Relaxed structures: P63/mmc NbSe2(0001) on F-43m ZnSe(100)

15 cells of NbSe2(0001) on 10 of ZnSe(100), with [7-5-20] along [02-1]; the film is strained by +3.0% and −0.9% in the plane and −0.5% along its normal. The learned potential PET-MAD placed the film on the substrate, for up to three pairs of terminations. DFT then relaxed up to 6 Å on each side of the interface, with the rest of the substrate held and the rest of the film rigid, and the same atoms of each slab alone.

The interface (30 Nb, 130 Se and 70 Zn atoms), relaxed in r2SCAN+rVV10:
230
Lattice="-3.9914 11.9743 0 -11.9743 -3.9914 0 0 0 43.2" pbc="T T F"
Zn -9.984 -1.989 6.695
Zn -5.993 2.002 6.695
Zn -9.984 5.994 6.695
Zn -2.001 5.994 6.695
Zn -5.993 9.985 6.695
Se -12.221 -1.995 6.819
Se -7.745 -1.995 6.814
Se -11.737 1.996 6.814
Se -8.229 1.996 6.819
Se -3.754 1.996 6.814
Se -12.221 5.988 6.819
Se -7.745 5.988 6.814
Se -4.238 5.988 6.819
Se -8.229 9.979 6.819
Se -3.754 9.979 6.814
Zn -11.979 0.002 8.282
Zn -7.986 -0.001 8.281
Zn -3.996 0.002 8.282
Zn -0.004 -0.001 8.281
Zn -11.978 3.991 8.281
Zn -7.988 3.993 8.282
Zn -3.995 3.991 8.281
Zn -11.979 7.985 8.282
Zn -7.986 7.982 8.281
Zn -3.996 7.985 8.282
Se -9.984 -0.011 9.71
Se -5.991 0.011 9.71
Se -2.001 -0.011 9.71
Se -13.975 3.98 9.71
Se -9.983 4.002 9.71
Se -5.992 3.98 9.71
Se -2 4.002 9.71
Se -13.974 7.994 9.71
Se -9.984 7.972 9.71
Se -5.991 7.994 9.71
Zn -9.979 -1.996 11.122
Zn -5.987 -1.996 11.122
Zn -9.979 1.996 11.122
Zn -5.987 1.996 11.122
Zn -1.996 1.996 11.122
Zn -13.97 5.987 11.122
Zn -9.979 5.987 11.122
Zn -5.987 5.987 11.122
Zn -1.996 5.987 11.122
Zn -5.987 9.979 11.122
Se -11.974 -1.996 12.533
Se -7.983 -1.996 12.533
Se -11.974 1.996 12.533
Se -7.983 1.996 12.533
Se -3.991 1.996 12.533
Se -11.974 5.987 12.533
Se -7.983 5.987 12.533
Se -3.991 5.987 12.533
Se -7.983 9.978 12.533
Se -3.991 9.979 12.533
Zn -11.974 0 13.944
Zn -7.983 0 13.944
Zn -3.991 0 13.944
Zn 0 0 13.944
Zn -11.974 3.991 13.944
Zn -7.983 3.991 13.944
Zn -3.991 3.991 13.944
Zn -11.974 7.983 13.944
Zn -7.983 7.983 13.944
Zn -3.991 7.983 13.944
Se -9.979 0 15.355
Se -5.987 0 15.355
Se -1.996 0 15.355
Se -13.97 3.991 15.355
Se -9.979 3.991 15.355
Se -5.987 3.991 15.355
Se -1.996 3.991 15.355
Se -13.97 7.983 15.355
Se -9.979 7.983 15.355
Se -5.987 7.983 15.355
Zn -9.979 -1.996 16.767
Zn -5.987 -1.996 16.767
Zn -9.979 1.996 16.767
Zn -5.987 1.996 16.767
Zn -1.996 1.996 16.767
Zn -13.97 5.987 16.767
Zn -9.979 5.987 16.767
Zn -5.987 5.987 16.767
Zn -1.996 5.987 16.767
Zn -5.987 9.979 16.767
Se -11.974 -1.996 18.178
Se -7.983 -1.996 18.178
Se -11.974 1.996 18.178
Se -7.983 1.996 18.178
Se -3.991 1.996 18.178
Se -11.974 5.987 18.178
Se -7.983 5.987 18.178
Se -3.991 5.987 18.178
Se -7.983 9.978 18.178
Se -3.991 9.979 18.178
Zn -11.992 -0.002 19.594
Zn -8.001 0 19.596
Zn -4.027 -0.001 19.582
Zn -0.018 0 19.592
Zn -11.954 3.992 19.602
Zn -7.976 3.994 19.602
Zn -3.991 3.992 19.605
Zn -11.974 7.982 19.572
Zn -7.967 7.981 19.594
Zn -3.952 7.982 19.587
Se -10 -0.005 20.992
Se -6.007 -0.008 20.993
Se -2.033 -0.003 20.958
Se -13.946 3.975 21.008
Se -9.964 3.992 21.019
Se -5.986 3.997 21.016
Se -1.998 3.987 21.014
Se -13.963 7.974 20.953
Se -9.987 7.988 20.962
Se -5.951 7.989 20.963
Zn -10.014 -2.023 22.393
Zn -9.987 1.977 22.436
Zn -6.016 1.978 22.428
Zn -2.051 1.965 22.415
Zn -13.972 6 22.4
Zn -9.97 6.028 22.416
Zn -5.923 6.024 22.418
Zn -9.995 9.957 22.417
Zn -6.001 9.983 22.388
Zn -13.908 1.983 22.459
Se -12.014 -2.299 23.782
Se -8.019 -1.831 23.817
Se -11.974 5.826 23.829
Se -7.942 6.277 23.807
Se -7.989 9.734 23.793
Se -4.007 10.243 23.782
Se -8.002 1.805 23.89
Se -11.934 2.121 23.928
Se -4.035 2.131 23.86
Se -3.939 5.851 23.88
Zn -7.993 4.051 24.254
Zn -11.906 -0.118 24.475
Zn -3.85 8.069 24.497
Zn -4.132 -0.07 24.56
Zn -12.108 7.987 24.658
Se -1.194 -0.257 26.919
Se -13.688 7.969 26.914
Se -10.209 8.201 26.934
Se -8.092 -0.74 26.986
Se -9.953 2.111 27.041
Se -6.774 8.478 26.95
Se -3.273 8.662 27.025
Se -11.546 -0.971 27.067
Se -4.631 -0.473 27.058
Se -13.466 1.786 27.114
Se -6.501 2.376 27.078
Se -3.016 2.672 27.064
Se -11.809 5.022 27.084
Se -8.379 5.199 27.114
Se -4.934 5.559 27.096
Nb -9.682 -1.977 28.605
Nb -6.4 -1.75 28.601
Nb -15.439 6.787 28.575
Nb -11.903 7.135 28.64
Nb -8.396 7.323 28.632
Nb -6.746 10.493 28.611
Nb -11.584 1.056 28.745
Nb -8.197 1.225 28.726
Nb -4.702 1.589 28.72
Nb -1.231 1.714 28.662
Nb -13.412 3.828 28.714
Nb -5.037 7.641 28.68
Nb -10.085 4.053 28.757
Nb -6.52 4.379 28.756
Nb -3.2 4.624 28.769
Se -4.643 -0.579 30.209
Se -13.739 7.956 30.224
Se -11.521 -1.093 30.271
Se -8.084 -0.837 30.324
Se -1.168 -0.305 30.295
Se -8.379 5.32 30.332
Se -10.211 8.224 30.263
Se -6.81 8.52 30.319
Se -3.298 8.775 30.267
Se -13.444 1.826 30.391
Se -9.937 2.099 30.447
Se -6.503 2.353 30.401
Se -2.981 2.607 30.386
Se -11.829 5.105 30.355
Se -4.922 5.626 30.404
Se -11.595 -3.137 33.382
Se -9.998 0.056 33.382
Se -6.539 0.322 33.382
Se -3.08 0.589 33.382
Se -11.861 2.983 33.382
Se -8.402 3.249 33.382
Se -4.942 3.515 33.382
Se -1.483 3.782 33.382
Se -13.723 5.91 33.382
Se -10.264 6.176 33.382
Se -6.805 6.442 33.382
Se -3.346 6.709 33.382
Se -12.127 9.103 33.382
Se -8.668 9.37 33.382
Se -5.208 9.636 33.382
Nb -9.926 -1.974 35.017
Nb -6.467 -1.708 35.017
Nb -11.789 0.953 35.017
Nb -8.329 1.219 35.017
Nb -4.87 1.485 35.017
Nb -1.411 1.751 35.017
Nb -13.651 3.88 35.017
Nb -10.192 4.146 35.017
Nb -6.733 4.412 35.017
Nb -3.274 4.678 35.017
Nb -15.514 6.807 35.017
Nb -12.055 7.073 35.017
Nb -8.595 7.339 35.017
Nb -5.136 7.605 35.017
Nb -6.999 10.532 35.017
Se -11.596 -3.134 36.671
Se -9.999 0.059 36.671
Se -6.54 0.325 36.671
Se -3.081 0.591 36.671
Se -11.862 2.986 36.671
Se -8.403 3.252 36.671
Se -4.943 3.518 36.671
Se -1.484 3.784 36.671
Se -13.724 5.913 36.671
Se -10.265 6.179 36.671
Se -6.806 6.445 36.671
Se -3.347 6.711 36.671
Se -12.128 9.106 36.671
Se -8.669 9.372 36.671
Se -5.209 9.638 36.671

The strained slab of P63/mmc NbSe2(0001) alone (30 Nb and 60 Se atoms), relaxed in r2SCAN+rVV10:
90
Lattice="-3.9914 11.9743 0 -11.9743 -3.9914 0 0 0 23.04" pbc="T T F"
Se -11.566 -1.072 6.727
Se -8.111 -0.807 6.725
Se -4.654 -0.54 6.724
Se -1.195 -0.274 6.726
Se -13.437 1.853 6.716
Se -9.974 2.117 6.725
Se -6.514 2.387 6.719
Se -3.055 2.651 6.72
Se -11.837 5.051 6.723
Se -8.378 5.313 6.728
Se -4.917 5.58 6.724
Se -13.7 7.971 6.72
Se -10.24 8.24 6.718
Se -6.78 8.505 6.723
Se -3.319 8.772 6.725
Nb -9.771 -1.98 8.382
Nb -6.317 -1.711 8.382
Nb -11.651 0.965 8.382
Nb -8.175 1.226 8.382
Nb -4.723 1.493 8.381
Nb -1.264 1.762 8.382
Nb -13.497 3.876 8.381
Nb -10.052 4.147 8.383
Nb -6.578 4.413 8.382
Nb -3.12 4.678 8.382
Nb -15.366 6.813 8.382
Nb -11.903 7.085 8.382
Nb -8.45 7.348 8.382
Nb -4.986 7.609 8.383
Nb -6.855 10.534 8.382
Se -11.565 -1.071 10.02
Se -8.11 -0.807 10.023
Se -4.653 -0.54 10.023
Se -1.194 -0.274 10.022
Se -13.436 1.853 10.029
Se -9.973 2.116 10.023
Se -6.513 2.386 10.027
Se -3.054 2.651 10.026
Se -11.837 5.05 10.024
Se -8.377 5.312 10.019
Se -4.916 5.578 10.024
Se -13.699 7.971 10.027
Se -10.238 8.239 10.029
Se -6.779 8.505 10.024
Se -3.317 8.771 10.022
Se -11.494 -3.112 12.989
Se -9.897 0.081 12.989
Se -6.438 0.348 12.989
Se -2.979 0.614 12.989
Se -11.76 3.008 12.989
Se -8.3 3.275 12.989
Se -4.841 3.541 12.989
Se -1.382 3.807 12.989
Se -13.622 5.936 12.989
Se -10.163 6.202 12.989
Se -6.704 6.468 12.989
Se -3.245 6.734 12.989
Se -12.026 9.129 12.989
Se -8.566 9.395 12.989
Se -5.107 9.661 12.989
Nb -9.825 -1.949 14.624
Nb -6.365 -1.683 14.624
Nb -11.687 0.978 14.624
Nb -8.228 1.244 14.624
Nb -4.769 1.51 14.624
Nb -1.31 1.776 14.624
Nb -13.55 3.905 14.624
Nb -10.091 4.171 14.624
Nb -6.632 4.437 14.624
Nb -3.172 4.703 14.624
Nb -15.413 6.832 14.624
Nb -11.954 7.098 14.624
Nb -8.494 7.364 14.624
Nb -5.035 7.63 14.624
Nb -6.898 10.557 14.624
Se -11.495 -3.109 16.278
Se -9.898 0.084 16.278
Se -6.439 0.35 16.278
Se -2.98 0.616 16.278
Se -11.761 3.011 16.278
Se -8.301 3.277 16.278
Se -4.842 3.543 16.278
Se -1.383 3.809 16.278
Se -13.623 5.938 16.278
Se -10.164 6.204 16.278
Se -6.705 6.47 16.278
Se -3.246 6.736 16.278
Se -12.027 9.131 16.278
Se -8.568 9.397 16.278
Se -5.108 9.663 16.278

The interface (30 Nb, 130 Se and 70 Zn atoms), relaxed in r2SCAN+rVV10:
230
Lattice="-3.9914 11.9743 0 -11.9743 -3.9914 0 0 0 46.08" pbc="T T F"
Se -11.984 -1.998 6.666
Se -7.993 1.993 6.666
Se -11.984 5.985 6.666
Se -4.001 5.985 6.666
Se -7.993 9.976 6.666
Zn -11.977 -3.499 8.392
Zn -11.975 -0.492 8.389
Zn -3.992 -0.492 8.389
Zn -7.986 0.492 8.392
Zn -7.983 3.499 8.389
Zn -11.977 4.484 8.392
Zn -3.995 4.484 8.392
Zn -11.975 7.49 8.389
Zn -3.992 7.49 8.389
Zn -7.986 8.475 8.392
Se -9.984 0.002 9.712
Se -5.989 0.002 9.709
Se -2.001 0.002 9.712
Se -13.975 3.994 9.712
Se -9.98 3.993 9.709
Se -5.992 3.994 9.712
Se -1.997 3.993 9.709
Se -13.972 7.984 9.709
Se -9.984 7.985 9.712
Se -5.989 7.984 9.709
Zn -9.957 -1.994 11.139
Zn -6.007 -1.992 11.141
Zn -13.948 1.998 11.139
Zn -9.999 1.999 11.141
Zn -5.965 1.998 11.139
Zn -2.016 1.999 11.141
Zn -13.99 5.99 11.141
Zn -9.957 5.989 11.139
Zn -6.007 5.99 11.141
Zn -5.965 9.981 11.139
Se -11.974 -1.996 12.546
Se -7.983 -1.996 12.546
Se -11.974 1.996 12.546
Se -7.983 1.996 12.546
Se -3.991 1.996 12.546
Se -11.974 5.987 12.546
Se -7.983 5.987 12.546
Se -3.991 5.987 12.546
Se -7.983 9.978 12.546
Se -3.991 9.979 12.546
Zn -11.974 0 13.957
Zn -7.983 0 13.957
Zn -3.991 0 13.957
Zn 0 0 13.957
Zn -11.974 3.991 13.957
Zn -7.983 3.991 13.957
Zn -3.991 3.991 13.957
Zn -11.974 7.983 13.957
Zn -7.983 7.983 13.957
Zn -3.991 7.983 13.957
Se -9.979 0 15.368
Se -5.987 0 15.368
Se -1.996 0 15.368
Se -13.97 3.991 15.368
Se -9.979 3.991 15.368
Se -5.987 3.991 15.368
Se -1.996 3.991 15.368
Se -13.97 7.983 15.368
Se -9.979 7.983 15.368
Se -5.987 7.983 15.368
Zn -9.979 -1.996 16.779
Zn -5.987 -1.996 16.779
Zn -9.979 1.996 16.779
Zn -5.987 1.996 16.779
Zn -1.996 1.996 16.779
Zn -13.97 5.987 16.779
Zn -9.979 5.987 16.779
Zn -5.987 5.987 16.779
Zn -1.996 5.987 16.779
Zn -5.987 9.979 16.779
Se -11.974 -1.996 18.191
Se -7.983 -1.996 18.191
Se -11.974 1.996 18.191
Se -7.983 1.996 18.191
Se -3.991 1.996 18.191
Se -11.974 5.987 18.191
Se -7.983 5.987 18.191
Se -3.991 5.987 18.191
Se -7.983 9.978 18.191
Se -3.991 9.979 18.191
Zn -11.974 0 19.602
Zn -7.983 0 19.602
Zn -3.991 0 19.602
Zn 0 0 19.602
Zn -11.974 3.991 19.602
Zn -7.983 3.991 19.602
Zn -3.991 3.991 19.602
Zn -11.974 7.983 19.602
Zn -7.983 7.983 19.602
Zn -3.991 7.983 19.602
Se -9.978 -0.001 20.992
Se -5.986 0.009 21.025
Se -1.996 -0.005 20.997
Se -13.972 3.99 20.995
Se -9.979 4.002 21.015
Se -5.987 3.997 20.997
Se -1.996 3.983 21.021
Se -13.969 7.978 21.017
Se -9.977 7.987 20.996
Se -5.988 7.983 21.031
Zn -9.975 -1.974 22.407
Zn -9.982 1.977 22.399
Zn -5.984 2.034 22.425
Zn -1.995 1.961 22.421
Zn -13.973 5.958 22.415
Zn -9.976 6.02 22.419
Zn -5.99 5.958 22.429
Zn -2.007 6.008 22.409
Zn -9.97 9.958 22.413
Zn -5.988 10.007 22.428
Se -11.962 -2.017 23.833
Se -7.979 -1.992 23.83
Se -11.978 1.992 23.817
Se -7.997 2.021 23.826
Se -3.987 1.998 23.848
Se -11.976 5.991 23.833
Se -3.988 9.978 23.849
Se -7.988 5.987 23.855
Se -3.989 5.978 23.85
Se -7.987 9.984 23.855
Zn -12.459 -0.01 25.13
Zn -7.499 0.018 25.127
Zn -11.489 3.984 25.144
Zn -4.525 0.004 25.166
Zn -8.522 3.996 25.18
Zn -3.45 3.987 25.173
Zn -15.436 7.977 25.178
Zn -12.471 7.99 25.156
Zn -7.471 7.983 25.167
Zn -4.492 7.979 25.161
Se -6.036 0.082 26.887
Se -10.027 3.975 26.908
Se -1.941 3.983 26.898
Se -13.94 7.974 26.915
Se -5.978 7.988 26.904
Se -8.336 -2.558 30.035
Se -11.522 -0.994 29.989
Se -8.538 0.889 30.033
Se -2.464 1.149 30.024
Se -11.801 2.475 30.016
Se -5.641 2.75 30.029
Se -12.042 5.933 29.968
Se -5.924 6.175 30.046
Se -9.062 7.782 30.04
Se -2.989 8.053 30.021
Se -5.392 -0.77 30.09
Se -8.836 4.343 30.093
Se -2.75 4.613 30.118
Se -15.248 7.524 30.087
Se -6.202 9.704 30.077
Nb -9.549 -0.867 31.669
Nb -3.378 -0.57 31.733
Nb -12.62 0.663 31.692
Nb -6.479 0.966 31.701
Nb -0.445 1.248 31.696
Nb -9.79 2.504 31.68
Nb -3.635 2.758 31.719
Nb -12.917 4.184 31.675
Nb -6.792 4.389 31.726
Nb -10.094 6.036 31.683
Nb -3.928 6.331 31.721
Nb -13.14 7.563 31.679
Nb -6.994 7.854 31.705
Nb -10.317 9.371 31.704
Nb -4.159 9.665 31.708
Se -8.359 -2.556 33.316
Se -8.557 0.885 33.31
Se -11.798 2.487 33.329
Se -8.87 4.336 33.31
Se -2.723 4.609 33.321
Se -15.227 7.533 33.304
Se -9.075 7.773 33.329
Se -11.504 -0.987 33.361
Se -5.418 -0.766 33.352
Se -2.44 1.157 33.386
Se -5.646 2.74 33.38
Se -12.047 5.932 33.37
Se -5.929 6.185 33.384
Se -2.96 8.062 33.359
Se -6.193 9.688 33.353
Se -10.308 -2.574 36.385
Se -7.381 -0.711 36.385
Se -10.574 0.885 36.385
Se -4.454 1.151 36.385
Se -13.767 2.482 36.385
Se -7.647 2.748 36.385
Se -1.527 3.014 36.385
Se -10.84 4.345 36.385
Se -4.72 4.61 36.385
Se -14.033 5.941 36.385
Se -7.913 6.207 36.385
Se -11.106 7.804 36.385
Se -4.986 8.07 36.385
Se -8.179 9.666 36.385
Se -5.252 11.529 36.385
Nb -12.338 -2.646 38.02
Nb -9.411 -0.784 38.02
Nb -3.291 -0.517 38.02
Nb -12.604 0.813 38.02
Nb -6.484 1.079 38.02
Nb -9.677 2.676 38.02
Nb -3.557 2.942 38.02
Nb -12.871 4.272 38.02
Nb -6.75 4.538 38.02
Nb -9.944 6.135 38.02
Nb -3.823 6.401 38.02
Nb -13.137 7.731 38.02
Nb -7.016 7.998 38.02
Nb -10.21 9.594 38.02
Nb -4.089 9.86 38.02
Se -10.305 -2.573 39.673
Se -7.378 -0.71 39.673
Se -10.571 0.886 39.673
Se -4.451 1.152 39.673
Se -13.764 2.483 39.673
Se -7.644 2.749 39.673
Se -1.524 3.015 39.673
Se -10.837 4.345 39.673
Se -4.717 4.612 39.673
Se -14.031 5.942 39.673
Se -7.91 6.208 39.673
Se -11.103 7.805 39.673
Se -4.983 8.071 39.673
Se -8.176 9.667 39.673
Se -5.249 11.53 39.673
